Relaxed crystal structures

CuTe (P-3m1), relaxed in r2SCAN:
{"group": "P-3m1", "cell": {"a": 3.907, "c": 7.424}, "sites": [["Cu", "2d", "1/3", "2/3", 0.0893], ["Te", "2d", "1/3", "2/3", 0.7412]]}

CuTe (R-3m), relaxed in r2SCAN:
{"group": "R-3m", "cell": {"a": 4.057, "c": 40.277}, "sites": [["Cu", "6c", 0, 0, 0.3146], ["Cu", "6c", 0, 0, 0.4419], ["Te", "6c", 0, 0, 0.3788], ["Te", "6c", 0, 0, 0.1317]]}

CuTe (P-3m1), relaxed in r2SCAN:
{"group": "P-3m1", "cell": {"a": 4.087, "c": 20.493}, "sites": [["Te", "2c", 0, 0, 0.0686], ["Cu", "2d", "1/3", "2/3", 0.1081], ["Te", "2d", "1/3", "2/3", 0.2315], ["Cu", "2d", "1/3", "2/3", 0.7129], ["Cu", "2d", "1/3", "2/3", 0.3586], ["Te", "2d", "1/3", "2/3", 0.589]]}

Cu3Te2Se (P-3m1), no spin, relaxed in r2SCAN:
{"group": "P-3m1", "cell": {"a": 3.954, "c": 20.198}, "sites": [["Se", "2c", 0, 0, 0.0604], ["Cu", "2d", "1/3", "2/3", 0.0926], ["Te", "2d", "1/3", "2/3", 0.2199], ["Cu", "2d", "1/3", "2/3", 0.7193], ["Cu", "2d", "1/3", "2/3", 0.3493], ["Te", "2d", "1/3", "2/3", 0.5923]]}

CuTe (P3m1), relaxed in r2SCAN:
{"group": "P3m1", "cell": {"a": 4.122, "c": 23.006}, "sites": [["Te", "1b", "1/3", "2/3", 0], ["Cu", "1c", "2/3", "1/3", 0.0462], ["Cu", "1b", "1/3", "2/3", 0.1107], ["Te", "1c", "2/3", "1/3", 0.1583], ["Cu", "1c", "2/3", "1/3", 0.2687], ["Te", "1a", 0, 0, 0.3017], ["Te", "1a", 0, 0, 0.4242], ["Cu", "1b", "1/3", "2/3", 0.4568], ["Te", "1b", "1/3", "2/3", 0.5677], ["Cu", "1c", "2/3", "1/3", 0.6125], ["Cu", "1b", "1/3", "2/3", 0.6798], ["Te", "1c", "2/3", "1/3", 0.7249], ["Cu", "1c", "2/3", "1/3", 0.8356], ["Te", "1a", 0, 0, 0.8716]]}

CuTe (P-3m1), no spin, relaxed in r2SCAN:
{"group": "P-3m1", "cell": {"a": 3.981, "c": 14.265}, "sites": [["Cu", "2d", "1/3", "2/3", 0.0502], ["Te", "2d", "1/3", "2/3", 0.8688], ["Cu", "2d", "1/3", "2/3", 0.689], ["Te", "2d", "1/3", "2/3", 0.3844]]}

CuTe (P-3m1), relaxed in r2SCAN:
{"group": "P-3m1", "cell": {"a": 4.125, "c": 45.853}, "sites": [["Cu", "2d", "1/3", "2/3", 0.017], ["Te", "2d", "1/3", "2/3", 0.9605], ["Cu", "2d", "1/3", "2/3", 0.905], ["Te", "2c", 0, 0, 0.1116], ["Te", "2c", 0, 0, 0.1729], ["Cu", "2d", "1/3", "2/3", 0.1893], ["Te", "2d", "1/3", "2/3", 0.245], ["Cu", "2d", "1/3", "2/3", 0.7326], ["Cu", "2d", "1/3", "2/3", 0.3013], ["Te", "2d", "1/3", "2/3", 0.6762], ["Cu", "2d", "1/3", "2/3", 0.6206], ["Te", "2c", 0, 0, 0.3977], ["Te", "2d", "1/3", "2/3", 0.4602], ["Cu", "2d", "1/3", "2/3", 0.5154]]}

CuTe (C2/m), no spin, relaxed in r2SCAN:
{"group": "C2/m", "cell": {"a": 7.349, "b": 4.156, "c": 45.063, "beta": 98.22}, "sites": [["Cu", "4i", 0.3504, 0, 0.0182], ["Te", "4i", 0.3, 0, 0.9601], ["Cu", "4i", 0.2518, 0, 0.9027], ["Te", "4i", 0.0924, 0, 0.1131], ["Te", "4i", 0.1431, 0, 0.1761], ["Cu", "4i", 0.486, 0, 0.192], ["Te", "4i", 0.5611, 0, 0.2492], ["Cu", "4i", 0.0846, 0, 0.7304], ["Cu", "4i", 0.502, 0, 0.3059], ["Te", "4i", 0.1422, 0, 0.6733], ["Cu", "4i", 0.0695, 0, 0.6161], ["Te", "4i", 0.2727, 0, 0.3989], ["Te", "4i", 0.3784, 0, 0.4636], ["Cu", "4i", 0.2721, 0, 0.5187]]}

CuTe (R3m), no spin, relaxed in r2SCAN:
{"group": "R3m", "cell": {"a": 4.109, "c": 79.565}, "sites": [["Te", "3a", 0, 0, 0.3333], ["Cu", "3a", 0, 0, 0.6802], ["Cu", "3a", 0, 0, 0.3654], ["Te", "3a", 0, 0, 0.7126], ["Cu", "3a", 0, 0, 0.7445], ["Te", "3a", 0, 0, 0.0875], ["Te", "3a", 0, 0, 0.1229], ["Cu", "3a", 0, 0, 0.4659], ["Te", "3a", 0, 0, 0.4979], ["Cu", "3a", 0, 0, 0.8444], ["Cu", "3a", 0, 0, 0.5304], ["Te", "3a", 0, 0, 0.8769], ["Cu", "3a", 0, 0, 0.9091], ["Te", "3a", 0, 0, 0.5871], ["Cu", "3a", 0, 0, 0.6189], ["Te", "3a", 0, 0, 0.9632]]}

CuAs (P63/mmc), relaxed in r2SCAN:
{"group": "P6_3/mmc", "cell": {"a": 4.132, "c": 5.008}, "sites": [["Cu", "2c", "1/3", "2/3", 0.25], ["As", "2d", "1/3", "2/3", 0.75]]}

CuSb (P-3m1), no spin, relaxed in r2SCAN:
{"group": "P-3m1", "cell": {"a": 3.585, "c": 7.906}, "sites": [["Cu", "2d", "1/3", "2/3", 0.0801], ["Sb", "2d", "1/3", "2/3", 0.7185]]}

CuTe (Cm), no spin, relaxed in r2SCAN:
{"group": "Cm", "cell": {"a": 7.417, "b": 4.131, "c": 22.473, "beta": 98.95}, "sites": [["Te", "2a", 0.3333, 0, 0], ["Cu", "2a", 0.6867, 0, 0.0392], ["Cu", "2a", 0.2397, 0, 0.1115], ["Te", "2a", 0.5895, 0, 0.1487], ["Cu", "2a", 0.6703, 0, 0.2648], ["Te", "2a", 0.0121, 0, 0.296], ["Te", "2a", 0.0682, 0, 0.4225], ["Cu", "2a", 0.4103, 0, 0.4547], ["Te", "2a", 0.4907, 0, 0.5695], ["Cu", "2a", 0.846, 0, 0.6112], ["Cu", "2a", 0.4409, 0, 0.6841], ["Te", "2a", 0.7965, 0, 0.7259], ["Cu", "2a", 0.8669, 0, 0.8412], ["Te", "2a", 0.2089, 0, 0.8727]]}
